Relaxed point defects in C (Fd-3m)

Each is one defect in a periodic cell, named by the atoms that it adds and removes. Nearby atoms may have rearranged, and its site needn't be the most stable one. Unless it was free, the lattice is the bulk crystal's, which may come from another functional.

In in place of one C atom (C127In, charge +3, atomic moments summing to 1.6 μB), loosely relaxed in r2SCAN:
128
Lattice="7.1207 -7.1207 0 7.1207 0 7.1207 0 -7.1207 7.1207" pbc="T T T"
C 4.857 -3.97 1.347
C 3.148 -2.259 1.346
C 6.449 -5.568 1.552
C 1.562 -0.674 1.564
C 3.992 -4.892 2.228
C 2.227 -3.128 2.227
C 7.58 -8.499 2.267
C 5.748 -6.664 2.263
C 6.679 -7.563 3.13
C 4.857 -5.773 3.149
C 8.456 -5.79 3.131
C 3.109 -4.005 3.113
C 6.65 -3.975 3.145
C 1.338 -2.26 3.148
C 4.892 -2.225 3.112
C 3.148 -0.457 3.147
C 7.563 -10.236 4.003
C 5.785 -8.458 4.006
C 9.348 -8.46 4.016
C 4.006 -6.682 4.002
C 7.567 -6.676 4.014
C 2.227 -4.892 3.991
C 5.782 -4.895 4.017
C 4.007 -3.116 4.003
C 6.675 -9.344 4.896
C 4.898 -7.566 4.895
C 8.455 -7.566 4.902
C 3.147 -5.775 4.859
C 6.676 -5.786 4.901
C 10.233 -5.786 4.896
C 1.338 -3.971 4.858
C 4.892 -4.007 4.894
C 8.456 -4.008 4.896
C 6.65 -2.257 4.862
C 3.109 -2.226 4.893
C 4.857 -0.458 4.857
C 7.58 -11.973 5.74
C 2.272 -6.666 5.74
C 5.785 -10.234 5.781
C 9.348 -10.224 5.779
C 4.011 -8.458 5.781
C 7.565 -8.455 5.785
C 11.113 -8.46 5.779
C 5.788 -6.677 5.785
C 9.344 -6.675 5.786
C 4.02 -4.893 5.78
C 7.567 -4.898 5.786
C 5.782 -3.129 5.782
C 1.562 -5.557 6.443
C 6.449 -0.664 6.453
C 6.679 -11.11 6.676
C 4.899 -9.344 6.673
C 8.455 -9.339 6.673
C 3.134 -7.564 6.675
C 6.676 -7.565 6.675
C 10.226 -7.566 6.673
C 4.903 -5.786 6.673
C 8.454 -5.787 6.675
C 11.996 -5.789 6.676
C 3.148 -3.973 6.661
C 6.676 -4.013 6.674
C 10.233 -4.008 6.674
C 4.857 -2.261 6.659
C 8.455 -2.242 6.678
In 7.585 -13.797 7.563
C 5.749 -11.978 7.575
C 9.392 -11.974 7.555
C 4.006 -10.238 7.556
C 7.567 -10.227 7.563
C 11.127 -10.234 7.571
C 2.272 -8.498 7.572
C 5.788 -8.455 7.562
C 9.344 -8.454 7.564
C 12.87 -8.495 7.552
C 4.018 -6.676 7.563
C 7.566 -6.676 7.563
C 11.117 -6.676 7.563
C 5.788 -4.897 7.565
C 9.344 -4.898 7.563
C 7.567 -3.125 7.564
C 8.455 -11.11 8.449
C 6.676 -9.339 8.453
C 10.233 -9.344 8.453
C 4.903 -7.566 8.453
C 8.454 -7.565 8.452
C 11.996 -7.562 8.45
C 3.134 -5.788 8.452
C 6.676 -5.787 8.452
C 10.226 -5.786 8.454
C 4.899 -4.007 8.453
C 8.455 -4.013 8.454
C 6.68 -2.242 8.451
C 11.132 -12.014 9.346
C 5.782 -10.223 9.345
C 9.349 -10.233 9.345
C 12.905 -10.239 9.345
C 4.02 -8.459 9.347
C 7.567 -8.454 9.341
C 11.123 -8.457 9.345
C 5.788 -6.675 9.342
C 9.344 -6.677 9.341
C 7.565 -4.897 9.342
C 9.393 -13.806 9.387
C 7.569 -11.986 9.375
C 10.236 -11.127 10.233
C 8.456 -9.343 10.231
C 12.016 -9.346 10.234
C 6.676 -7.566 10.226
C 10.233 -7.566 10.231
C 4.898 -5.786 10.232
C 8.455 -5.786 10.225
C 6.675 -4.008 10.231
C 11.127 -13.79 11.125
C 9.349 -12.015 11.128
C 12.905 -12.014 11.121
C 7.582 -10.236 11.124
C 11.127 -10.236 11.124
C 5.782 -8.457 11.11
C 9.349 -8.458 11.12
C 7.566 -6.675 11.113
C 12.016 -11.127 12.014
C 10.236 -9.346 12.014
C 8.455 -7.562 11.996
C 6.679 -5.789 11.996
C 12.869 -13.809 12.863
C 11.123 -12.015 12.902
C 9.349 -10.24 12.902
C 7.569 -8.487 12.872

In in place of one C atom (C127In, atomic moments summing to 0.8 μB), loosely relaxed in r2SCAN:
128
Lattice="7.1207 -7.1207 0 7.1207 0 7.1207 0 -7.1207 7.1207" pbc="T T T"
C 4.861 -3.973 1.329
C 3.149 -2.256 1.33
C 6.444 -5.588 1.532
C 1.534 -0.649 1.541
C 3.991 -4.892 2.225
C 2.227 -3.126 2.227
C 7.597 -8.505 2.275
C 5.734 -6.657 2.268
C 6.68 -7.566 3.122
C 4.861 -5.789 3.144
C 8.457 -5.794 3.12
C 3.113 -4.006 3.111
C 6.671 -3.981 3.137
C 1.331 -2.257 3.146
C 4.898 -2.223 3.111
C 3.15 -0.441 3.145
C 7.57 -10.235 4.003
C 5.785 -8.455 4.005
C 9.348 -8.459 4.015
C 4.004 -6.674 4.001
C 7.564 -6.676 4.008
C 2.227 -4.891 3.99
C 5.78 -4.895 4.013
C 4.005 -3.114 4.003
C 6.677 -9.345 4.893
C 4.897 -7.565 4.893
C 8.456 -7.566 4.897
C 3.15 -5.788 4.86
C 6.676 -5.785 4.897
C 10.233 -5.785 4.892
C 1.33 -3.971 4.859
C 4.898 -4.005 4.894
C 8.456 -4.005 4.894
C 3.113 -2.223 4.894
C 6.671 -2.248 4.868
C 4.861 -0.44 4.86
C 7.596 -11.965 5.731
C 2.278 -6.641 5.732
C 5.785 -10.233 5.782
C 9.348 -10.224 5.778
C 4.006 -8.454 5.784
C 7.564 -8.454 5.784
C 11.112 -8.458 5.78
C 5.786 -6.676 5.784
C 9.341 -6.674 5.784
C 4.018 -4.891 5.779
C 7.564 -4.895 5.784
C 5.781 -3.124 5.782
C 1.534 -5.58 6.464
C 6.445 -0.64 6.473
C 6.68 -11.117 6.671
C 4.897 -9.344 6.672
C 8.456 -9.341 6.672
C 3.127 -7.562 6.675
C 6.676 -7.565 6.673
C 10.228 -7.565 6.672
C 4.902 -5.784 6.672
C 8.454 -5.785 6.673
C 11.999 -5.785 6.673
C 3.149 -3.973 6.675
C 6.676 -4.008 6.674
C 10.233 -4.004 6.673
C 4.861 -2.255 6.676
C 8.457 -2.23 6.682
C 9.398 -11.967 7.529
C 12.856 -8.497 7.545
In 7.585 -13.795 7.562
C 5.735 -11.972 7.58
C 4.004 -10.237 7.563
C 7.564 -10.231 7.561
C 11.125 -10.233 7.562
C 2.277 -8.504 7.596
C 5.786 -8.454 7.562
C 9.341 -8.454 7.563
C 4.012 -6.675 7.563
C 7.564 -6.675 7.563
C 11.114 -6.675 7.563
C 5.786 -4.895 7.564
C 9.341 -4.895 7.562
C 7.564 -3.119 7.565
C 8.457 -11.119 8.443
C 6.676 -9.342 8.452
C 10.233 -9.345 8.453
C 4.902 -7.565 8.453
C 8.454 -7.565 8.452
C 11.999 -7.564 8.453
C 3.126 -5.788 8.45
C 6.676 -5.784 8.453
C 10.228 -5.784 8.453
C 4.897 -4.005 8.454
C 8.456 -4.008 8.454
C 6.681 -2.232 8.455
C 11.127 -12.016 9.342
C 5.78 -10.225 9.343
C 9.343 -10.235 9.342
C 12.905 -10.236 9.343
C 4.018 -8.459 9.347
C 7.564 -8.454 9.341
C 11.119 -8.456 9.344
C 5.786 -6.674 9.342
C 9.341 -6.675 9.342
C 7.564 -4.895 9.342
C 9.399 -13.829 9.394
C 7.551 -11.987 9.372
C 10.235 -11.127 10.231
C 8.456 -9.344 10.232
C 12.016 -9.345 10.233
C 6.676 -7.564 10.229
C 10.233 -7.565 10.233
C 4.897 -5.784 10.232
C 8.456 -5.783 10.228
C 6.677 -4.004 10.233
C 11.125 -13.796 11.125
C 9.343 -12.016 11.123
C 12.905 -12.015 11.121
C 7.567 -10.235 11.123
C 11.123 -10.235 11.123
C 5.78 -8.455 11.113
C 9.343 -8.454 11.123
C 7.564 -6.673 11.117
C 12.016 -11.125 12.013
C 10.235 -9.343 12.015
C 8.458 -7.555 12.005
C 6.68 -5.783 12.003
C 12.855 -13.812 12.858
C 11.119 -12.014 12.902
C 9.343 -10.235 12.905
C 7.551 -8.482 12.874

In in place of one C atom (C127In, charge +2, atomic moments summing to 2.5 μB), loosely relaxed in r2SCAN:
128
Lattice="7.1207 -7.1207 0 7.1207 0 7.1207 0 -7.1207 7.1207" pbc="T T T"
C 4.863 -3.973 1.34
C 3.149 -2.259 1.343
C 6.46 -5.569 1.551
C 1.559 -0.669 1.557
C 3.992 -4.893 2.227
C 2.227 -3.128 2.227
C 7.579 -8.499 2.266
C 5.742 -6.663 2.267
C 6.679 -7.564 3.129
C 4.863 -5.78 3.146
C 8.455 -5.788 3.13
C 3.115 -4.006 3.113
C 6.667 -3.973 3.146
C 1.34 -2.259 3.147
C 4.897 -2.225 3.112
C 3.149 -0.454 3.146
C 7.563 -10.236 4.003
C 5.784 -8.458 4.006
C 9.348 -8.46 4.016
C 4.004 -6.68 4.003
C 7.565 -6.676 4.014
C 2.227 -4.892 3.99
C 5.781 -4.893 4.017
C 4.005 -3.116 4.003
C 6.677 -9.344 4.895
C 4.899 -7.566 4.896
C 8.457 -7.566 4.901
C 3.148 -5.777 4.86
C 6.676 -5.786 4.901
C 10.235 -5.786 4.896
C 1.34 -3.972 4.859
C 4.897 -4.007 4.894
C 8.457 -4.008 4.896
C 6.667 -2.258 4.86
C 3.115 -2.225 4.894
C 4.863 -0.451 4.86
C 7.579 -11.974 5.74
C 2.267 -6.665 5.741
C 5.784 -10.233 5.781
C 9.348 -10.224 5.779
C 4.009 -8.458 5.781
C 7.564 -8.454 5.785
C 11.113 -8.459 5.78
C 5.787 -6.677 5.785
C 9.343 -6.675 5.786
C 4.018 -4.893 5.78
C 7.566 -4.898 5.786
C 5.782 -3.129 5.781
C 1.559 -5.562 6.449
C 6.461 -0.662 6.456
C 6.679 -11.11 6.676
C 4.899 -9.344 6.673
C 8.457 -9.339 6.673
C 3.132 -7.564 6.676
C 6.677 -7.565 6.675
C 10.23 -7.566 6.673
C 4.903 -5.786 6.673
C 8.456 -5.787 6.675
C 12.001 -5.789 6.676
C 3.149 -3.973 6.664
C 6.676 -4.013 6.674
C 10.235 -4.008 6.674
C 4.863 -2.258 6.666
C 8.454 -2.242 6.675
In 7.57 -13.797 7.563
C 5.742 -11.973 7.575
C 9.388 -11.975 7.553
C 4.004 -10.236 7.559
C 7.565 -10.226 7.563
C 11.125 -10.236 7.568
C 2.268 -8.498 7.574
C 5.787 -8.454 7.562
C 9.343 -8.454 7.564
C 12.863 -8.499 7.552
C 4.015 -6.676 7.563
C 7.565 -6.676 7.563
C 11.116 -6.676 7.563
C 5.787 -4.898 7.564
C 9.343 -4.898 7.563
C 7.565 -3.126 7.564
C 8.454 -11.11 8.451
C 6.676 -9.339 8.453
C 10.235 -9.344 8.453
C 4.903 -7.566 8.453
C 8.456 -7.565 8.452
C 12.001 -7.563 8.451
C 3.132 -5.788 8.451
C 6.677 -5.787 8.452
C 10.23 -5.785 8.454
C 4.899 -4.008 8.453
C 8.457 -4.013 8.454
C 6.68 -2.241 8.451
C 11.129 -12.015 9.345
C 5.782 -10.223 9.346
C 9.347 -10.232 9.345
C 12.905 -10.239 9.346
C 4.018 -8.459 9.347
C 7.566 -8.454 9.341
C 11.122 -8.457 9.345
C 5.787 -6.675 9.342
C 9.343 -6.677 9.341
C 7.564 -4.898 9.342
C 9.388 -13.808 9.386
C 7.555 -11.972 9.388
C 10.236 -11.127 10.233
C 8.457 -9.344 10.231
C 12.017 -9.346 10.234
C 6.676 -7.566 10.226
C 10.235 -7.565 10.231
C 4.899 -5.786 10.231
C 8.457 -5.785 10.226
C 6.677 -4.008 10.232
C 11.125 -13.792 11.124
C 9.347 -12.015 11.128
C 12.904 -12.014 11.12
C 7.572 -10.236 11.124
C 11.125 -10.236 11.124
C 5.781 -8.458 11.11
C 9.347 -8.457 11.119
C 7.565 -6.676 11.113
C 12.017 -11.127 12.014
C 10.236 -9.346 12.014
C 8.454 -7.564 11.997
C 6.679 -5.788 11.997
C 12.863 -13.809 12.86
C 11.122 -12.015 12.902
C 9.347 -10.24 12.903
C 7.555 -8.5 12.86

Zn in place of one C atom (C127Zn, charge -2), loosely relaxed in r2SCAN:
128
Lattice="7.1207 -7.1207 0 7.1207 0 7.1207 0 -7.1207 7.1207" pbc="T T T"
C 4.876 -3.986 1.324
C 3.135 -2.244 1.327
C 6.54 -5.651 1.471
C 1.471 -0.58 1.47
C 7.593 -8.477 2.245
C 5.761 -6.648 2.249
C 3.998 -4.892 2.226
C 2.225 -3.12 2.227
C 6.682 -7.56 3.113
C 4.876 -5.793 3.134
C 8.453 -5.788 3.111
C 3.113 -4.007 3.113
C 6.684 -3.983 3.135
C 1.325 -2.244 3.133
C 4.897 -2.223 3.113
C 3.135 -0.437 3.135
C 7.575 -10.236 4.005
C 5.787 -8.45 4.002
C 9.346 -8.459 4.01
C 4.004 -6.668 4.003
C 7.565 -6.672 4.005
C 2.225 -4.893 3.999
C 5.781 -4.892 4.01
C 4.003 -3.115 4.005
C 6.677 -9.346 4.891
C 4.894 -7.565 4.893
C 8.456 -7.565 4.895
C 3.134 -5.794 4.875
C 6.674 -5.785 4.897
C 10.238 -5.786 4.892
C 1.326 -3.987 4.877
C 4.897 -4.007 4.897
C 8.458 -4.004 4.894
C 3.114 -2.223 4.897
C 6.684 -2.244 4.873
C 4.876 -0.435 4.876
C 7.592 -11.994 5.764
C 5.789 -10.235 5.786
C 9.345 -10.23 5.782
C 4.004 -8.452 5.789
C 7.564 -8.456 5.784
C 11.119 -8.458 5.783
C 5.783 -6.676 5.785
C 9.344 -6.674 5.784
C 2.248 -6.646 5.761
C 4.008 -4.894 5.782
C 7.565 -4.894 5.784
C 5.782 -3.12 5.782
C 1.472 -5.649 6.538
C 6.54 -0.58 6.539
C 6.679 -11.126 6.679
C 4.895 -9.348 6.675
C 8.456 -9.344 6.675
C 3.115 -7.562 6.678
C 6.676 -7.566 6.674
C 10.234 -7.565 6.673
C 4.897 -5.784 6.675
C 8.456 -5.784 6.674
C 12.018 -5.789 6.679
C 3.135 -3.985 6.682
C 6.675 -4.007 6.674
C 10.239 -4.004 6.674
C 4.876 -2.246 6.684
C 8.453 -2.223 6.678
C 9.37 -11.99 7.535
C 12.881 -8.48 7.536
Zn 7.567 -13.795 7.565
C 5.762 -11.992 7.594
C 4.003 -10.236 7.572
C 7.565 -10.236 7.566
C 11.123 -10.234 7.558
C 2.249 -8.48 7.595
C 5.784 -8.455 7.564
C 9.345 -8.456 7.565
C 4.004 -6.675 7.564
C 7.564 -6.675 7.565
C 11.124 -6.675 7.564
C 5.784 -4.895 7.566
C 9.345 -4.894 7.564
C 7.565 -3.115 7.563
C 12.019 -7.561 8.45
C 6.68 -2.224 8.45
C 8.453 -11.127 8.453
C 6.675 -9.344 8.455
C 10.238 -9.346 8.456
C 4.897 -7.565 8.455
C 8.457 -7.565 8.455
C 3.114 -5.788 8.451
C 6.676 -5.785 8.456
C 10.234 -5.784 8.455
C 4.895 -4.003 8.454
C 8.456 -4.007 8.455
C 11.124 -12.019 9.341
C 5.78 -10.23 9.346
C 9.342 -10.237 9.342
C 12.909 -10.234 9.341
C 4.009 -8.457 9.348
C 7.565 -8.455 9.344
C 11.128 -8.451 9.342
C 5.784 -6.675 9.346
C 9.345 -6.676 9.345
C 7.564 -4.895 9.346
C 9.37 -13.826 9.369
C 7.534 -11.989 9.372
C 10.235 -11.128 10.234
C 8.457 -9.347 10.236
C 12.019 -9.344 10.234
C 6.676 -7.566 10.234
C 10.238 -7.566 10.236
C 4.895 -5.785 10.236
C 8.456 -5.785 10.233
C 6.677 -4.003 10.237
C 11.125 -13.804 11.125
C 9.341 -12.02 11.124
C 12.909 -12.019 11.127
C 7.56 -10.235 11.126
C 11.125 -10.236 11.125
C 5.78 -8.457 11.12
C 9.342 -8.453 11.126
C 7.564 -6.676 11.125
C 12.019 -11.128 12.017
C 10.236 -9.344 12.017
C 8.453 -7.563 12.016
C 6.68 -5.789 12.017
C 12.882 -13.824 12.882
C 11.126 -12.02 12.908
C 9.342 -10.234 12.909
C 7.535 -8.481 12.879

Zn in place of one C atom (C279Zn, atomic moments summing to 1.6 μB), relaxed in r2SCAN:
280
Lattice="0 -7.1207 10.681 -7.1207 -10.681 0 10.681 0 -7.1207" pbc="T T T"
C 9.328 -1.356 -6.683
C 4.893 -7.561 -5.792
C 6.676 -5.783 -5.787
C 8.455 -4.008 -5.784
C 8.452 -0.443 -5.785
C 2.963 -9.209 -5.626
C 2.199 -10.227 -4.86
C 3.995 -8.433 -4.868
C 5.783 -6.675 -4.898
C 7.565 -4.896 -4.895
C 5.785 -3.115 -4.895
C 9.347 -3.118 -4.894
C 7.566 -1.336 -4.895
C 3.118 -11.131 -3.988
C 1.306 -9.344 -3.971
C 4.895 -9.35 -3.994
C 6.672 -7.567 -4.008
C 3.112 -7.539 -3.977
C 4.895 -5.782 -4.004
C 6.676 -4.004 -4.006
C 4.895 -2.225 -4.005
C 8.457 -2.225 -4.004
C 6.675 -0.446 -4.003
C 2.224 -12.018 -3.109
C 0.431 -10.236 -3.098
C 4.005 -10.236 -3.107
C 2.219 -8.45 -3.101
C 5.784 -8.456 -3.113
C 0.446 -6.673 -3.113
C 4.004 -6.662 -3.103
C 7.563 -6.677 -3.118
C 2.227 -4.892 -3.112
C 5.785 -4.893 -3.116
C 4.005 -3.114 -3.113
C 7.566 -3.115 -3.116
C 5.786 -1.336 -3.114
C 3.115 -12.91 -2.22
C -2.223 -11.125 -2.226
C 1.331 -11.127 -2.218
C 4.897 -11.125 -2.221
C -0.452 -9.345 -2.215
C 3.113 -9.344 -2.218
C 1.332 -7.561 -2.216
C 4.892 -7.563 -2.223
C -0.442 -5.784 -2.224
C 3.116 -5.778 -2.216
C 6.673 -5.785 -2.228
C 1.337 -4.005 -2.224
C 4.896 -4.003 -2.224
C 8.455 -4.005 -2.227
C 3.114 -2.222 -2.223
C 6.676 -2.225 -2.225
C 2.224 -13.797 -1.336
C 0.444 -12.017 -1.332
C 4.006 -12.011 -1.338
C -1.338 -10.235 -1.33
C 2.223 -10.235 -1.331
C 5.786 -10.234 -1.334
C 0.442 -8.454 -1.329
C 4.004 -8.454 -1.332
C 7.564 -8.456 -1.339
C -3.105 -8.45 -1.342
C -1.331 -6.672 -1.335
C 2.225 -6.672 -1.329
C 5.781 -6.675 -1.339
C 0.448 -4.895 -1.333
C 4.006 -4.891 -1.33
C 7.565 -4.895 -1.339
C 2.226 -3.114 -1.331
C 5.787 -3.115 -1.335
C 4.004 -1.332 -1.332
C 3.116 -14.683 -0.451
C 4.897 -12.894 -0.457
C 6.668 -7.566 -0.454
C 8.453 -5.785 -0.453
C 1.334 -12.907 -0.444
C -4.006 -11.119 -0.441
C -0.446 -11.126 -0.442
C 3.114 -11.124 -0.445
C -2.226 -9.344 -0.444
C 1.333 -9.345 -0.441
C 4.894 -9.345 -0.445
C -0.445 -7.564 -0.442
C 3.115 -7.564 -0.442
C -3.98 -7.537 -0.45
C -2.217 -5.777 -0.445
C 1.336 -5.784 -0.441
C 4.896 -5.785 -0.444
C -0.442 -4.006 -0.444
C 3.118 -4.005 -0.44
C 6.677 -4.006 -0.446
C 1.335 -2.229 -0.437
C 4.898 -2.226 -0.443
C 0.446 -13.797 0.445
C 4.009 -13.774 0.421
C -1.334 -12.017 0.447
C 2.224 -12.014 0.445
C 5.787 -12.011 0.441
Zn -6.626 -10.234 0.444
C -3.116 -10.236 0.447
C 0.444 -10.235 0.447
C 4.004 -10.235 0.444
C -1.335 -8.455 0.447
C 2.225 -8.455 0.447
C 5.783 -8.456 0.442
C -4.874 -8.427 0.419
C -3.102 -6.661 0.442
C 0.445 -6.675 0.448
C 4.006 -6.676 0.446
C 7.554 -6.677 0.428
C -1.331 -4.893 0.446
C 2.227 -4.897 0.449
C 5.79 -4.899 0.445
C 9.346 -4.895 0.438
C 0.448 -3.118 0.449
C 4.02 -3.127 0.451
C 2.247 -1.361 0.471
C 1.338 -14.688 1.334
C -3.979 -12.933 1.342
C -0.443 -12.907 1.336
C 3.115 -12.901 1.329
C -2.223 -11.127 1.338
C 1.334 -11.124 1.335
C 4.894 -11.124 1.332
C -4.008 -9.351 1.331
C -0.445 -9.344 1.337
C 3.115 -9.345 1.335
C 6.671 -9.349 1.331
C -2.225 -7.564 1.335
C 1.336 -7.565 1.337
C 4.895 -7.567 1.335
C 8.429 -7.569 1.302
C -0.444 -5.786 1.337
C 3.117 -5.787 1.337
C 6.677 -5.788 1.332
C 10.241 -5.78 1.318
C 1.338 -4.01 1.341
C 4.904 -4.014 1.336
C -0.438 -2.234 1.342
C -5.664 -11.285 1.514
C 4.03 -15.528 2.169
C -1.331 -13.8 2.226
C 2.227 -13.794 2.223
C -3.104 -12.021 2.233
C 0.446 -12.015 2.224
C 4.005 -12.014 2.222
C -1.334 -10.236 2.226
C 2.225 -10.235 2.225
C 5.783 -10.238 2.223
C -3.118 -8.458 2.223
C 0.446 -8.455 2.226
C 4.006 -8.457 2.225
C 7.557 -8.461 2.218
C -1.335 -6.677 2.226
C 2.227 -6.677 2.226
C 5.787 -6.678 2.224
C 9.323 -6.685 2.191
C 0.447 -4.899 2.228
C 4.011 -4.901 2.227
C 7.568 -4.898 2.224
C 2.232 -3.13 2.237
C -6.654 -12.064 2.281
C -4.869 -10.259 2.266
C 1.333 -16.471 3.114
C -0.443 -14.687 3.115
C 3.122 -14.679 3.108
C -2.218 -12.909 3.118
C 1.335 -12.903 3.113
C 4.895 -12.902 3.111
C -3.976 -11.129 3.149
C -0.444 -11.125 3.115
C 3.115 -11.125 3.113
C 6.67 -11.131 3.114
C 8.432 -9.371 3.112
C -2.223 -9.346 3.116
C 1.336 -9.346 3.115
C 4.895 -9.347 3.114
C -0.444 -7.565 3.115
C 3.117 -7.567 3.115
C 6.674 -7.568 3.113
C -2.227 -5.787 3.115
C 1.337 -5.788 3.117
C 4.899 -5.789 3.115
C -0.444 -4.012 3.12
C 3.121 -4.014 3.12
C -5.786 -12.947 3.159
C -1.332 -15.578 4.004
C 2.209 -15.558 4.013
C -3.111 -13.799 4.007
C 0.437 -13.787 4.004
C 4.005 -13.793 4.002
C -4.888 -12.025 4.022
C -1.333 -12.015 4.008
C 2.225 -12.014 4.004
C 5.783 -12.017 4.004
C -3.1 -10.238 4.021
C 0.446 -10.236 4.004
C 4.006 -10.236 4.004
C 7.556 -10.248 4.005
C -1.334 -8.456 4.004
C 2.227 -8.457 4.004
C 5.786 -8.458 4.004
C 0.447 -6.678 4.005
C 4.009 -6.679 4.005
C 7.566 -6.677 4.003
C -1.336 -4.899 4.005
C 2.229 -4.902 4.009
C 0.448 -3.138 4.028
C -0.443 -16.467 4.894
C -2.221 -14.687 4.894
C 1.314 -14.663 4.899
C -3.999 -12.909 4.902
C -0.447 -12.903 4.894
C 3.115 -12.902 4.895
C -2.217 -11.125 4.903
C 1.336 -11.125 4.894
C 4.895 -11.125 4.895
C -4.004 -9.346 4.898
C -0.443 -9.346 4.893
C 3.117 -9.347 4.893
C 6.674 -9.348 4.895
C -2.227 -7.566 4.892
C 1.337 -7.567 4.893
C 4.899 -7.568 4.893
C -0.445 -5.788 4.894
C 3.12 -5.789 4.895
C 1.337 -4.018 4.906
C -3.109 -15.577 5.78
C 0.438 -15.573 5.791
C -4.891 -13.797 5.785
C -1.334 -13.795 5.785
C 2.223 -13.786 5.79
C -3.11 -12.017 5.789
C 0.445 -12.017 5.783
C 4.005 -12.014 5.786
C -1.33 -10.238 5.786
C 2.227 -10.236 5.783
C 0.447 -8.457 5.782
C 4.008 -8.457 5.783
C -1.336 -6.677 5.781
C 2.229 -6.678 5.783
C 5.791 -6.676 5.781
C 0.447 -4.902 5.787
C -2.214 -16.466 6.666
C -3.999 -14.684 6.668
C -0.447 -14.683 6.678
C -2.223 -12.907 6.677
C 1.335 -12.9 6.679
C -4.004 -11.124 6.674
C -0.442 -11.131 6.671
C 3.116 -11.124 6.677
C -2.226 -9.348 6.668
C 1.337 -9.348 6.671
C -0.445 -7.567 6.668
C 3.121 -7.567 6.67
C 1.339 -5.787 6.67
C -3.097 -17.355 7.548
C -4.887 -15.569 7.549
C -1.333 -15.575 7.566
C -3.112 -13.795 7.564
C -1.332 -12.018 7.564
C -3.114 -10.236 7.563
C 0.448 -10.247 7.554
C -1.338 -8.46 7.552
C 2.227 -8.456 7.562
C 0.447 -6.676 7.557
C -3.974 -16.464 8.421
C -5.786 -14.646 8.411
C -0.447 -9.371 8.427
C 1.338 -7.561 8.443
C -2.219 -14.682 8.454
C -4.002 -12.899 8.451
C -2.225 -11.129 8.452
C -4.865 -17.332 9.303
C -4.89 -13.782 9.335
C -3.113 -12.014 9.343
C -1.337 -10.245 9.341
C 0.438 -8.478 9.319
C -5.662 -16.309 10.058
C -0.596 -7.708 10.079
